Relaxed structures: Ti(0001) on SrHfO3(001) (orthorhombic perovskite structure)

The metal film is strained to fit the substrate, and the learned potential PET-MAD placed it. DFT then relaxed the substrate's upper half and the film's two nearest planes, with the rest of the film rigid.

The substrate's slab alone (16 Hf, 48 O and 16 Sr atoms), relaxed in r2SCAN+rVV10:
80
Lattice="5.781 0 0 0 16.2785 0 0 0 30.2342" pbc="T T F"
O 3.882 4.115 5.5
O 3.882 8.093 5.5
O 3.882 12.255 5.5
O 3.882 16.233 5.5
O 0.201 2.034 6.038
O 0.201 10.174 6.038
Sr 2.749 2.035 6.189
Sr 2.749 10.174 6.189
Sr 2.731 6.104 6.349
Sr 2.731 14.244 6.349
Hf 5.54 0.048 6.476
Hf 5.539 4.021 6.476
O 0.145 6.104 6.472
Hf 5.54 8.187 6.476
Hf 5.539 12.161 6.476
O 0.145 14.243 6.472
O 1.655 0.17 7.608
O 1.655 3.899 7.608
O 1.655 8.309 7.608
O 1.655 12.039 7.608
O 4.643 0.25 8.194
O 4.643 3.819 8.194
O 4.643 8.389 8.194
O 4.643 11.959 8.194
O 3.046 6.104 8.876
O 3.046 14.244 8.876
Sr 0.161 2.034 9.342
Hf 2.835 4.086 9.261
Sr 5.63 6.104 9.323
Hf 2.835 8.123 9.261
Sr 0.161 10.174 9.342
Hf 2.835 12.225 9.261
Sr 5.63 14.243 9.323
Hf 2.835 16.262 9.261
O 2.79 2.035 9.633
O 2.79 10.174 9.633
O 1.257 4.371 10.546
O 1.257 7.838 10.546
O 1.257 12.51 10.546
O 1.257 15.977 10.546
O 4.138 4.354 10.942
O 4.138 7.855 10.942
O 4.138 12.493 10.942
O 4.138 15.994 10.942
O 5.692 2.035 11.835
O 5.692 10.174 11.835
Sr 3.054 2.035 12.122
Sr 2.739 6.104 12.148
Sr 3.054 10.174 12.122
Sr 2.739 14.244 12.148
Hf 5.729 4.083 12.213
Hf 5.729 8.126 12.213
Hf 5.729 12.222 12.213
Hf 5.729 16.265 12.213
O 0.154 6.104 12.589
O 0.154 14.244 12.589
O 1.761 0.246 13.274
O 1.761 3.824 13.274
O 1.761 8.386 13.274
O 1.761 11.963 13.274
O 4.559 0.173 13.871
O 4.559 3.896 13.871
O 4.559 8.313 13.871
O 4.559 12.035 13.871
Hf 2.656 0.048 14.992
Hf 2.656 4.021 14.993
O 3.042 6.104 14.992
Hf 2.656 8.188 14.992
Hf 2.656 12.161 14.993
O 3.042 14.244 14.992
Sr 5.629 6.104 15.121
Sr 5.629 14.244 15.121
Sr 5.644 2.035 15.298
Sr 5.644 10.174 15.298
O 3.095 2.035 15.433
O 3.095 10.174 15.433
O 1.002 4.117 15.972
O 1.001 8.092 15.972
O 1.001 12.256 15.972
O 1.001 16.231 15.972

The strained film alone (48 Ti atoms), relaxed in r2SCAN+rVV10:
48
Lattice="5.781 0 0 0 16.2785 0 0 0 30.2342" pbc="T T F"
Ti 0.252 0.645 18.244
Ti 3.142 0.645 18.244
Ti 1.697 3.358 18.244
Ti 4.588 3.358 18.244
Ti 0.252 6.071 18.244
Ti 3.142 6.071 18.244
Ti 1.697 8.784 18.244
Ti 4.588 8.784 18.244
Ti 0.252 11.497 18.244
Ti 3.142 11.497 18.244
Ti 1.697 14.21 18.244
Ti 4.588 14.21 18.244
Ti 0.252 2.308 20.34
Ti 3.142 2.308 20.34
Ti 1.697 5.021 20.34
Ti 4.587 5.021 20.34
Ti 0.252 7.734 20.34
Ti 3.142 7.734 20.34
Ti 1.697 10.447 20.34
Ti 4.587 10.447 20.34
Ti 0.252 13.16 20.34
Ti 3.142 13.16 20.34
Ti 1.697 15.873 20.34
Ti 4.587 15.873 20.34
Ti 0.252 0.752 22.68
Ti 3.143 0.752 22.68
Ti 1.697 3.465 22.68
Ti 4.588 3.465 22.68
Ti 0.252 6.178 22.68
Ti 3.143 6.178 22.68
Ti 1.697 8.891 22.68
Ti 4.588 8.891 22.68
Ti 0.252 11.604 22.68
Ti 3.143 11.604 22.68
Ti 1.697 14.317 22.68
Ti 4.588 14.317 22.68
Ti 0.252 2.56 24.993
Ti 3.143 2.56 24.993
Ti 1.697 5.274 24.993
Ti 4.588 5.274 24.993
Ti 0.252 7.987 24.993
Ti 3.143 7.987 24.993
Ti 1.697 10.7 24.993
Ti 4.588 10.7 24.993
Ti 0.252 13.413 24.993
Ti 3.143 13.413 24.993
Ti 1.697 16.126 24.993
Ti 4.588 16.126 24.993
